Relaxed surfaces of MnFe2O4 (P4122)

Miller indices refer to the conventional cell with roughly a = 6.0 Å, c = 8.5 Å. A slab's termination, or an adsorbate's site, needn't be the most stable one. Unless it was free, the lattice is the bulk crystal's, which may come from another functional.

A (110) slab (24 Fe, 12 Mn and 48 O atoms, net moment 56 μB), relaxed in r2SCAN+U:
84
Lattice="8.4818 0 0 0 8.5078 0 0 0 27.0417" pbc="T T F"
O 8.209 5.294 8.048
Fe 0.667 6.896 7.978
O 0.193 0.994 8.146
O 2.361 7.682 8.083
Mn 0.01 3.14 8.168
O 2.109 3.088 8.228
O 6.256 7.352 8.173
Mn 6.303 5.37 8.271
O 4.357 5.493 8.281
Fe 2.15 1.188 8.409
O 6.426 3.501 8.36
Fe 4.324 7.453 8.406
O 4.134 0.935 8.535
Fe 7.356 0.084 9.169
Fe 3.239 4.238 9.206
O 0.02 7.359 10.141
O 6.346 1.201 10.319
Fe 6.369 3.244 10.27
O 8.401 3.225 10.349
Fe 8.476 5.271 10.346
O 2.145 1.062 10.358
Mn 4.25 1.084 10.38
O 4.319 3.153 10.409
O 2.138 5.302 10.362
O 6.372 5.268 10.409
Mn 2.15 7.421 10.381
O 4.284 7.523 10.372
Fe 1.052 2.182 11.437
Fe 5.316 6.361 11.489
O 4.227 1.172 12.33
Mn 6.401 1.086 12.441
O 6.283 3.224 12.393
Fe 2.102 5.296 12.42
Mn 8.466 7.427 12.405
Fe 4.271 3.232 12.452
O 2.226 3.276 12.458
O 4.144 5.226 12.472
O 0.113 5.284 12.474
O 2.127 7.329 12.463
O 0.041 1.073 12.582
O 6.381 7.471 12.568
Fe 7.416 4.256 13.536
Fe 3.175 8.505 13.506
O 4.282 3.181 14.46
O 2.14 5.291 14.474
Fe 0.03 1.021 14.59
O 2.042 1.03 14.649
O 6.467 0.977 14.584
Mn 2.16 3.168 14.6
Mn 4.225 5.335 14.637
O 6.367 5.433 14.579
O 4.353 7.478 14.568
Fe 6.343 7.465 14.621
O 8.385 7.536 14.57
O 8.467 3.082 14.711
Fe 5.293 2.072 15.605
Fe 1.075 6.401 15.552
O 0.078 1.101 16.632
O 2.131 7.494 16.633
O 4.16 1.029 16.692
O 2.105 3.053 16.723
Mn 0.009 3.17 16.662
O 6.386 3.191 16.683
O 0.043 5.238 16.67
Mn 6.391 5.341 16.661
Fe 4.235 7.491 16.695
O 6.379 7.459 16.68
Fe 2.128 1.01 16.772
O 4.261 5.403 16.9
Fe 7.48 0.016 17.836
Fe 3.115 4.17 17.873
O 8.374 3.319 18.507
Fe 6.391 3.065 18.633
Fe 0.083 5.309 18.635
O 2.186 0.753 18.682
O 6.35 1.166 18.814
O 0.116 7.269 18.76
Mn 2.062 7.392 18.771
Mn 4.251 1.114 18.873
O 4.434 3.259 18.896
O 2.015 5.41 18.869
O 6.602 5.08 18.959
O 3.969 7.467 18.994
Fe 4.908 5.865 19.064

A (110) slab (24 Fe, 12 Mn and 48 O atoms, net moment 58 μB), relaxed in r2SCAN+U with the first 28 atoms held:
84
Lattice="8.4818 0 0 0 8.5078 0 0 0 26.0667" pbc="T T F"
Fe 1.06 2.164 11.394
Fe 5.301 6.344 11.394
Mn 6.361 1.055 12.449
O 6.265 3.206 12.369
O 2.216 3.279 12.442
O 4.145 5.229 12.442
O 0.096 5.302 12.369
Mn 0 7.452 12.449
O 4.204 1.166 12.465
Fe 4.241 3.179 12.469
Fe 2.12 5.329 12.469
O 2.157 7.342 12.465
O 0.037 1.071 12.56
O 6.324 7.437 12.56
Fe 7.422 4.254 13.484
Fe 3.181 0 13.558
O 4.278 3.183 14.482
O 2.084 5.325 14.482
O 6.457 0.975 14.6
Fe 0 1.075 14.572
O 8.445 3.088 14.577
Mn 2.12 3.198 14.592
Mn 4.241 5.309 14.592
O 6.398 5.42 14.577
Fe 6.361 7.432 14.572
O 8.386 7.533 14.6
O 2.024 1.048 14.673
O 4.337 7.46 14.673
Fe 5.686 1.691 7.967
Fe 0.675 6.817 7.967
O 4.057 0.856 8.093
O 0.156 0.973 8.069
Mn 0.104 3.138 8.144
Mn 6.258 5.37 8.144
O 6.205 7.535 8.069
O 2.304 7.652 8.093
O 2.153 3.044 8.189
O 6.518 3.296 8.203
O 8.325 5.212 8.203
O 4.209 5.464 8.189
Fe 2.098 1.139 8.335
Fe 4.263 7.368 8.335
Fe 7.422 0 9.192
Fe 3.181 4.254 9.228
O 6.326 1.185 10.192
O 0.035 7.323 10.192
O 2.101 1.044 10.279
O 8.45 3.187 10.295
Fe 6.43 3.309 10.333
Fe 8.413 5.198 10.333
O 6.393 5.321 10.295
O 4.261 7.464 10.279
Mn 4.22 1.097 10.377
O 4.313 3.208 10.385
O 2.049 5.3 10.385
Mn 2.141 7.411 10.377
Fe 5.287 2.075 15.597
Fe 1.075 6.432 15.597
O 4.147 0.978 16.613
O 0.075 1.065 16.64
O 6.363 3.216 16.644
O 8.48 5.292 16.644
O 6.287 7.443 16.64
O 2.215 7.529 16.613
Fe 2.122 1.081 16.732
O 2.131 3.099 16.728
Mn 0.009 3.177 16.675
Mn 6.352 5.331 16.675
O 4.23 5.408 16.728
Fe 4.24 7.427 16.732
Fe 7.422 0 17.817
Fe 3.181 4.254 17.875
Fe 6.334 3.171 18.613
O 8.307 3.358 18.614
O 6.536 5.15 18.614
Fe 0.028 5.336 18.613
O 2.312 0.859 18.683
O 6.208 1.164 18.719
O 0.153 7.344 18.719
O 4.049 7.649 18.683
Mn 4.247 1.067 18.751
O 4.354 3.023 18.775
O 2.007 5.485 18.775
Mn 2.115 7.441 18.751

A (001) slab (16 Fe, 8 Mn and 32 O atoms, net moment 39.1 μB), relaxed in r2SCAN+U with the first 28 atoms held:
56
Lattice="6.0159 0 0 0 6.0159 0 0 0 30.2793" pbc="T T F"
Fe 1.53 4.486 11.381
O 3.06 1.577 12.345
Mn 4.523 0 12.441
Fe 4.529 3.008 12.441
O 5.949 4.434 12.404
O 5.949 1.582 12.478
O 3.06 4.439 12.537
Fe 1.53 1.53 13.501
O 4.439 3.06 14.466
O 1.582 5.949 14.525
Mn 0 4.523 14.562
Fe 3.008 4.529 14.562
O 4.434 5.949 14.598
O 1.577 3.06 14.657
Fe 4.486 1.53 15.622
O 0.067 1.582 16.645
O 2.956 4.439 16.586
Mn 1.493 0 16.682
Fe 1.487 3.008 16.682
O 0.067 4.434 16.719
O 2.956 1.577 16.778
Fe 4.486 4.486 17.742
O 1.577 2.956 18.706
O 1.582 0.067 18.839
O 4.434 0.067 18.766
Mn 0 1.493 18.802
Fe 3.008 1.487 18.802
O 4.439 2.956 18.898
Fe 4.568 2.23 7.926
O 0.28 1.586 8.028
O 2.974 4.368 8.078
Mn 1.535 5.926 8.132
O 2.858 1.568 8.183
O 0.083 4.375 8.153
Fe 1.539 3.071 8.332
Fe 4.509 4.577 9.195
O 1.58 0.009 10.298
O 4.482 0.087 10.269
Mn 0.051 1.449 10.35
Fe 3.003 1.457 10.324
O 1.569 2.952 10.27
O 4.485 2.953 10.281
Fe 1.51 4.487 19.817
O 5.92 4.451 20.779
O 3.06 1.54 20.861
O 5.957 1.554 20.932
O 3.061 4.443 20.896
Mn 4.531 6 20.895
Fe 4.538 2.966 20.962
Fe 1.48 1.53 22.057
Fe 2.95 4.515 22.845
O 4.556 5.75 22.849
O 4.549 3.277 22.886
Mn 6.015 4.523 22.943
O 1.483 5.839 22.929
O 1.482 3.203 22.986

A (210) slab (32 Fe, 16 Mn and 64 O atoms, net moment 72 μB), relaxed in r2SCAN+U:
112
Lattice="8.4818 0 0 0 13.452 0 0 0 25.2191" pbc="T T F"
O 8.33 6.371 7.189
O 8.434 13.175 7.238
Fe 6.472 6.435 7.726
Mn 0.08 1.369 7.898
O 1.904 1.606 7.947
O 6.491 8.327 7.918
Fe 0.017 8.128 8.023
O 6.558 1.517 8.136
Fe 0.737 4.964 8.141
O 1.964 8.358 8.105
Fe 7.71 11.771 8.14
O 0.2 10.12 8.518
O 8.298 3.286 8.619
O 4.432 3.355 8.619
Mn 2.14 10.166 8.646
O 4.079 10.289 8.628
Mn 6.336 3.286 8.666
Fe 3.147 2.019 9.165
Fe 4.18 5.216 9.201
O 6.328 5.201 9.182
O 2.21 5.54 9.2
Fe 5.247 8.871 9.232
O 2.253 11.996 9.239
Mn 4.162 12.086 9.253
O 6.119 12.2 9.256
O 4.221 7.334 9.761
O 4.249 0.501 9.88
Fe 6.342 0.667 9.881
O 0.078 7.424 9.87
Fe 2.222 7.445 9.867
O 8.381 0.717 10.04
Fe 0.013 2.656 10.632
Fe 7.466 6.01 10.607
O 2.158 9.344 10.63
Mn 0.02 9.435 10.623
Fe 1.082 12.775 10.568
O 6.449 2.576 10.658
O 2.033 2.66 10.66
O 6.335 9.416 10.695
O 0.009 4.572 11.231
Mn 2.177 4.722 11.248
O 4.313 4.728 11.278
Mn 6.332 11.432 11.273
O 4.191 11.52 11.334
O 0.013 11.422 11.359
O 6.228 0.035 11.834
O 2.149 6.781 11.779
O 2.203 0.075 11.932
Mn 4.304 6.708 11.869
Fe 4.215 13.417 11.931
Fe 5.321 3.34 12.005
O 6.429 6.826 11.952
Fe 3.173 10.082 12.024
O 4.141 1.905 12.533
O 0.118 2.039 12.548
Fe 2.139 2.029 12.605
Fe 6.38 8.733 12.614
O 4.359 8.723 12.671
O 8.382 8.856 12.686
Fe 7.414 0.68 13.196
Fe 1.08 7.421 13.214
O 2.188 3.936 13.267
O 6.444 10.687 13.288
Fe 8.456 10.797 13.288
O 6.39 3.98 13.44
Mn 0.063 4.054 13.35
O 1.987 10.726 13.385
O 0.073 6.034 13.941
O 8.432 12.694 13.885
Mn 2.091 12.782 13.946
O 4.254 12.791 13.86
Mn 6.418 6.04 13.971
O 4.25 6.19 13.988
O 2.094 1.346 14.524
Mn 4.261 1.326 14.596
O 6.399 1.418 14.589
Fe 3.225 4.752 14.612
Fe 4.254 8.106 14.587
O 6.274 8.102 14.559
O 2.208 8.185 14.561
Fe 5.322 11.438 14.652
O 4.14 10.044 15.179
O 4.318 3.338 15.349
Fe 2.101 10.095 15.339
O 0.009 10.26 15.34
Fe 6.463 3.316 15.352
O 8.462 3.428 15.458
Fe 1.006 1.89 15.987
O 6.451 5.222 16.019
Fe 8.421 5.546 16.018
O 2.087 5.561 16.037
O 1.878 12.013 15.963
Mn 8.403 12.128 15.966
O 6.494 12.217 15.981
Fe 7.388 8.743 16.054
O 8.32 0.472 16.591
Mn 6.38 0.596 16.573
O 0.191 7.407 16.6
Mn 2.095 7.475 16.553
O 4.057 7.476 16.6
O 4.441 0.641 16.701
O 6.204 2.403 17.114
Fe 4.977 5.798 17.078
O 2.317 9.245 17.083
Fe 3.469 12.443 17.079
Fe 4.258 2.634 17.196
O 2.25 2.435 17.301
O 6.145 9.156 17.272
Mn 4.321 9.393 17.321
Fe 2.231 4.327 17.493
O 4.089 4.391 18.03
O 4.193 11.039 17.981

A (103) slab (32 Fe, 16 Mn and 64 O atoms, net moment 80 μB), relaxed in r2SCAN+U with the first 44 atoms held:
112
Lattice="6.0159 0 0 0 19.9414 0 0 0 24.5242" pbc="T T F"
Mn 0 1.355 10.398
Fe 3.008 1.36 10.396
Fe 1.487 6.33 10.403
Mn 0 11.305 10.408
Fe 3.008 11.3 10.41
Mn 4.523 16.301 10.403
Fe 4.486 8.118 10.734
Fe 1.53 18.136 10.712
O 4.439 19.931 10.934
O 0.067 5.023 10.977
O 1.582 10.03 11.048
O 4.434 9.999 10.981
O 5.949 14.853 11.043
O 1.577 0.071 11.108
O 2.956 5.076 11.099
O 3.06 14.914 11.161
Mn 1.493 3.608 11.683
Fe 4.529 13.578 11.683
O 3.06 12.243 12.204
O 2.956 2.139 12.267
O 1.577 7.144 12.258
O 5.949 12.303 12.323
O 1.582 17.126 12.317
O 0.067 2.192 12.389
O 4.439 7.226 12.431
O 4.434 17.158 12.384
Fe 4.486 19.038 12.631
Fe 1.53 9.02 12.653
Fe 1.487 0.885 12.962
Mn 0 5.86 12.967
Fe 3.008 5.855 12.969
Mn 4.523 10.856 12.962
Mn 0 15.852 12.957
Fe 3.008 15.857 12.955
Fe 4.486 2.674 13.293
Fe 1.53 12.692 13.271
O 4.434 4.554 13.54
O 4.439 14.486 13.493
O 0.067 19.52 13.535
O 1.582 4.586 13.607
O 5.949 9.409 13.601
O 3.06 9.469 13.72
O 1.577 14.568 13.667
O 2.956 19.573 13.657
O 5.93 2.957 7.066
O 0.272 12.98 7.128
O 1.503 17.804 7.22
O 1.453 7.736 7.349
O 4.542 7.859 7.284
O 4.59 17.851 7.449
Mn 4.606 1.849 7.751
Fe 4.464 9.702 7.795
Fe 1.548 19.642 7.822
Mn 5.981 6.689 7.874
Fe 3.049 6.794 7.931
Fe 1.353 11.813 7.911
Mn 0.052 16.711 7.88
Fe 2.986 16.798 7.939
Fe 1.055 3.615 8.291
Fe 5.011 13.626 8.303
O 4.574 15.504 8.33
O 4.48 5.539 8.414
O 0.074 10.463 8.42
O 2.876 10.639 8.402
O 5.923 0.355 8.495
O 3.185 0.487 8.493
O 1.442 5.529 8.524
O 1.525 15.562 8.499
Mn 1.474 9.03 9.037
Fe 4.574 19.031 9.072
O 2.948 7.608 9.734
O 1.582 12.622 9.709
O 3.068 17.694 9.679
O 1.582 2.589 9.839
O 4.431 2.661 9.801
O 5.964 17.713 9.797
O 0.06 7.633 9.858
O 4.447 12.655 9.904
Fe 4.503 4.535 10.031
Fe 1.518 14.502 10.072
Fe 4.491 8.177 14.254
Mn 1.536 18.143 14.291
O 3.136 6.744 14.849
O 1.408 1.754 14.903
O 5.777 6.72 14.949
O 1.459 11.653 14.916
O 2.952 16.617 14.861
O 4.541 1.769 14.976
O 4.634 11.701 14.967
O 0.19 16.602 15.016
Fe 4.624 13.614 15.247
Fe 1.383 3.671 15.256
Mn 6.003 0.471 15.469
Mn 4.446 5.409 15.523
Fe 1.441 7.462 15.515
Mn 0.024 10.406 15.457
Fe 1.564 15.334 15.454
Fe 4.577 17.431 15.517
Fe 3.012 10.359 15.74
Fe 3.012 0.422 15.786
O 4.611 9.259 15.93
O 4.593 19.248 16.026
O 1.401 19.349 16.027
O 3.016 4.211 16.1
O 1.426 9.263 16.078
O 0.277 13.969 16.131
O 3.013 14.137 16.137
O 5.741 4.081 16.172
Fe 4.27 2.859 16.595
Mn 1.746 12.794 16.569
O 2.811 11.536 17.203
O 3.317 1.541 17.317

A (001) slab (32 Fe, 16 Mn and 64 O atoms, net moment 80 μB), relaxed in r2SCAN+U:
112
Lattice="6.0159 0 0 0 12.0318 0 0 0 31.4354" pbc="T T F"
O 4.521 9.183 7.154
Mn 0 10.453 7.22
O 1.471 11.658 7.21
O 4.548 11.754 7.23
Fe 3.045 10.481 7.332
O 1.447 9.175 7.394
Fe 4.544 1.173 8.449
Fe 4.527 7.822 8.461
Mn 1.475 0.042 9.252
O 0.157 1.734 9.288
O 2.837 4.578 9.332
O 0.198 7.389 9.347
Fe 1.468 9.008 9.312
O 2.964 10.417 9.328
O 2.927 1.677 9.423
O 0.18 4.591 9.428
Mn 1.509 5.967 9.395
O 2.843 7.414 9.43
Fe 1.514 3.116 9.499
O 0.058 10.408 9.465
Fe 4.484 4.549 10.363
Fe 4.489 10.501 10.451
O 4.439 0.099 11.434
Fe 3.014 1.491 11.447
O 1.576 2.985 11.445
O 1.58 8.947 11.391
O 1.588 0.086 11.48
Mn 0.004 1.507 11.459
O 4.448 3.009 11.537
O 4.437 6.084 11.455
Mn 0.008 7.499 11.506
Fe 2.985 7.498 11.499
O 1.578 6.075 11.558
O 4.431 8.935 11.566
Fe 1.526 10.513 12.494
Fe 1.53 4.503 12.599
O 3.064 1.601 13.483
O 3.056 7.589 13.517
O 5.944 10.454 13.53
Mn 4.523 0.018 13.59
O 5.95 1.603 13.623
Fe 4.528 3.026 13.575
O 5.943 4.452 13.593
Mn 4.522 6.026 13.62
Fe 4.523 9.029 13.596
O 3.07 4.456 13.72
O 5.945 7.6 13.653
O 3.055 10.46 13.668
Fe 1.534 1.548 14.642
Fe 1.526 7.55 14.675
O 4.44 3.068 15.62
O 4.434 9.084 15.617
Fe 3.017 4.534 15.744
Mn 6.011 4.527 15.744
O 1.582 5.952 15.697
Mn 0.005 10.543 15.691
Fe 2.999 10.55 15.692
O 1.581 11.977 15.655
O 4.434 11.968 15.738
O 1.582 3.068 15.819
O 4.435 5.961 15.78
O 1.576 9.084 15.815
Fe 4.49 1.534 16.761
Fe 4.482 7.564 16.793
O 2.946 10.471 17.716
Mn 1.494 0.01 17.815
O 0.071 1.584 17.783
Fe 1.493 3.013 17.84
O 2.961 4.444 17.767
Mn 1.493 6.034 17.845
O 0.066 7.619 17.812
O 0.073 10.468 17.842
O 2.96 1.573 17.918
O 0.072 4.438 17.906
Fe 1.487 9.042 17.86
O 2.952 7.617 17.953
Fe 4.486 10.519 18.836
Fe 4.49 4.497 18.941
O 4.438 0.059 19.877
Fe 3.031 1.482 19.936
Mn 6.008 1.483 19.929
O 1.585 2.919 19.869
O 1.568 9.025 19.899
O 1.579 0.068 19.98
O 4.436 2.931 20.044
O 1.577 6.115 20.001
O 4.428 6.102 19.956
Fe 3.002 7.507 19.989
Mn 6.012 7.523 19.976
O 4.44 9.001 19.991
Fe 1.527 4.485 20.984
Fe 1.532 10.565 21.073
Fe 4.502 9.132 21.936
O 3.172 1.398 22.006
O 5.958 4.392 21.971
O 3.088 7.693 22.012
O 5.836 10.607 22.008
Mn 4.507 11.983 22.041
O 5.818 1.373 22.088
Fe 4.548 2.992 22.123
O 3.052 4.401 22.107
O 5.859 7.75 22.147
O 3.179 10.594 22.104
Mn 4.541 6.058 22.183
Fe 1.489 1.806 22.974
Fe 1.472 7.189 22.986
O 4.569 3.16 24.041
Fe 2.971 4.465 24.104
Mn 0 4.437 24.216
O 4.545 5.642 24.226
O 1.468 5.739 24.206
O 1.495 3.167 24.281
